Relaxed point defects in CdIr2S4 (Fd-3m)

Each is one defect in a periodic cell, named by the atoms that it adds and removes. Nearby atoms may have rearranged, and its site needn't be the most stable one. Unless it was free, the lattice is the bulk crystal's, which may come from another functional.

One interstitial H atom (Cd8HIr16S32, charge +1), loosely relaxed in r2SCAN:
57
Lattice="0 0 10.2302 0 -10.2302 0 10.2302 0 0" pbc="T T T"
Ir 5.128 -10.227 0.001
Ir 7.679 -7.67 0.001
Ir 0.011 -5.116 0.007
Ir 2.569 -2.555 -0.001
S 7.497 -10.038 0.192
S 5.315 -7.862 0.2
S 2.387 -4.925 0.199
S 0.2 -2.746 0.19
Cd 1.287 -8.958 1.272
Cd 6.412 -3.822 1.273
S 5.314 -10.031 2.367
S 7.489 -7.86 2.367
S 0.193 -4.915 2.367
S 2.379 -2.734 2.365
Ir 7.679 -10.224 2.561
Ir 5.124 -7.667 2.565
Ir 2.565 -5.099 2.556
Ir 0.013 -2.55 2.554
S 2.756 -7.484 2.741
S 4.942 -5.295 2.749
S 7.875 -2.361 2.744
S 10.048 -0.181 2.742
Cd 8.962 -6.413 3.817
Cd 3.853 -1.258 3.822
S 4.94 -7.481 4.936
S 2.51 -5.333 4.901
S 10.044 -2.343 4.912
S 7.872 -0.182 4.929
Ir 0.01 -10.22 5.111
Ir 2.562 -7.677 5.125
Ir 5.163 -5.106 5.124
Ir 7.692 -2.553 5.113
S 2.386 -10.034 5.306
S 0.192 -7.861 5.317
S 7.49 -4.916 5.315
S 5.332 -2.719 5.311
H 3.579 -4.613 5.638
Cd 6.412 -8.957 6.407
Cd 1.143 -3.72 6.509
S 0.199 -10.042 7.483
S 2.379 -7.864 7.492
S 5.332 -4.92 7.512
S 7.51 -2.737 7.49
Ir 0.014 -7.678 7.683
Ir 7.69 -5.113 7.68
Ir 5.142 -2.551 7.681
Ir 2.568 0.001 7.677
S 7.876 -7.483 7.866
S 10.044 -5.319 7.885
S 2.772 -2.364 7.865
S 4.938 -0.186 7.865
Cd 3.851 -6.41 8.972
Cd 8.964 -1.262 8.967
S 4.938 -2.363 10.045
S 2.757 -0.186 10.045
S 10.048 -7.486 10.051
S 7.873 -5.302 10.05

One interstitial H atom (Cd8HIr16S32, charge -1), relaxed in r2SCAN:
57
Lattice="0 0 10.2302 0 -10.2302 0 10.2302 0 0" pbc="T T T"
Ir 2.556 -2.529 0.04
S 5.302 -7.814 0.145
S 7.479 -10.014 0.16
S 2.377 -4.909 0.156
S 0.186 -2.734 0.175
Cd 6.404 -3.829 1.233
Cd 1.27 -8.899 1.327
S 5.298 -9.964 2.339
S 7.493 -7.814 2.335
S 0.176 -4.917 2.339
S 2.33 -2.697 2.381
Ir 7.651 -10.188 2.533
Ir 5.118 -7.602 2.519
Ir 2.552 -5.052 2.523
Ir 10.183 -2.55 2.544
S 2.753 -7.388 2.72
S 4.92 -5.238 2.718
S 7.807 -2.331 2.713
S 10.016 -0.189 2.756
Cd 3.878 -1.225 3.761
Cd 9.006 -6.427 3.871
H 2.757 -9.113 4.881
S 4.919 -7.389 4.885
S 2.736 -5.079 4.899
S 9.898 -2.41 4.894
S 7.787 -0.133 4.905
Ir 2.582 -7.565 5.057
Ir 5.115 -5.053 5.085
Ir 7.598 -2.53 5.081
Ir 10.168 -0.084 5.13
S 0.262 -7.952 5.254
S 7.481 -4.909 5.261
S 5.257 -2.698 5.309
S 2.164 -0.724 5.476
Cd 1.301 -3.662 6.336
Cd 6.312 -8.899 6.369
S 2.386 -7.952 7.376
S 0.141 -10.059 7.498
S 5.299 -4.918 7.46
S 7.463 -2.733 7.451
Ir 0.018 -7.691 7.622
Ir 7.681 -5.102 7.631
Ir 5.093 -2.551 7.685
Ir 2.509 -0.084 7.701
S 7.872 -7.471 7.817
S 10.071 -5.291 7.799
S 4.884 -0.19 7.853
S 2.742 -2.41 7.97
Cd 3.768 -6.427 8.862
Cd 8.918 -1.292 8.951
S 10.052 -7.472 9.997
S 7.871 -5.283 9.997
S 4.925 -2.332 10.061
S 2.732 -0.133 10.083
Ir 5.105 -10.188 10.217
Ir 7.68 -7.646 10.189
Ir 0.007 -5.103 10.188

One interstitial H atom (Cd8HIr16S32, atomic moments summing to 0.8 μB), loosely relaxed in r2SCAN:
57
Lattice="0 0 10.2302 0 -10.2302 0 10.2302 0 0" pbc="T T T"
S 7.467 -10.021 0.17
S 5.288 -7.834 0.166
S 2.357 -4.913 0.15
S 0.166 -2.736 0.169
Cd 6.396 -3.816 1.242
Cd 1.262 -8.906 1.294
S 5.287 -9.992 2.349
S 0.174 -4.913 2.343
S 2.33 -2.716 2.335
S 7.472 -7.834 2.351
Ir 7.651 -10.205 2.539
Ir 5.101 -7.624 2.535
Ir 2.549 -5.061 2.522
Ir 10.197 -2.545 2.54
S 2.735 -7.407 2.727
S 4.922 -5.256 2.717
S 7.828 -2.345 2.734
S 10.02 -0.18 2.743
Cd 3.926 -1.377 3.713
Cd 8.967 -6.407 3.843
H 2.801 -9.188 4.839
S 4.913 -7.407 4.901
S 2.751 -5.141 4.885
S 9.981 -2.388 4.902
S 7.821 -0.148 4.913
Ir 2.552 -7.542 5.087
Ir 5.115 -5.061 5.089
Ir 7.646 -2.537 5.105
Ir 10.193 -0.042 5.117
S 0.214 -7.897 5.275
S 7.488 -4.912 5.282
S 5.304 -2.716 5.308
S 2.267 -0.341 5.372
Cd 6.344 -8.906 6.376
Cd 1.253 -3.784 6.384
S 2.363 -7.897 7.424
S 0.147 -10.045 7.49
S 5.296 -4.913 7.464
S 7.469 -2.736 7.473
Ir 10.221 -7.68 7.647
Ir 7.67 -5.104 7.651
Ir 5.098 -2.545 7.67
Ir 2.521 -0.042 7.674
S 7.851 -7.473 7.841
S 10.04 -5.304 7.831
S 4.895 -0.181 7.849
S 2.734 -2.388 7.889
Cd 3.796 -6.407 8.901
Cd 8.914 -1.275 8.954
S 10.029 -7.472 10.016
S 7.849 -5.288 10.019
S 4.906 -2.346 10.039
S 2.723 -0.148 10.047
Ir 5.098 -10.206 10.217
Ir 7.66 -7.653 10.211
Ir 10.217 -5.104 10.201
Ir 2.535 -2.538 10.224
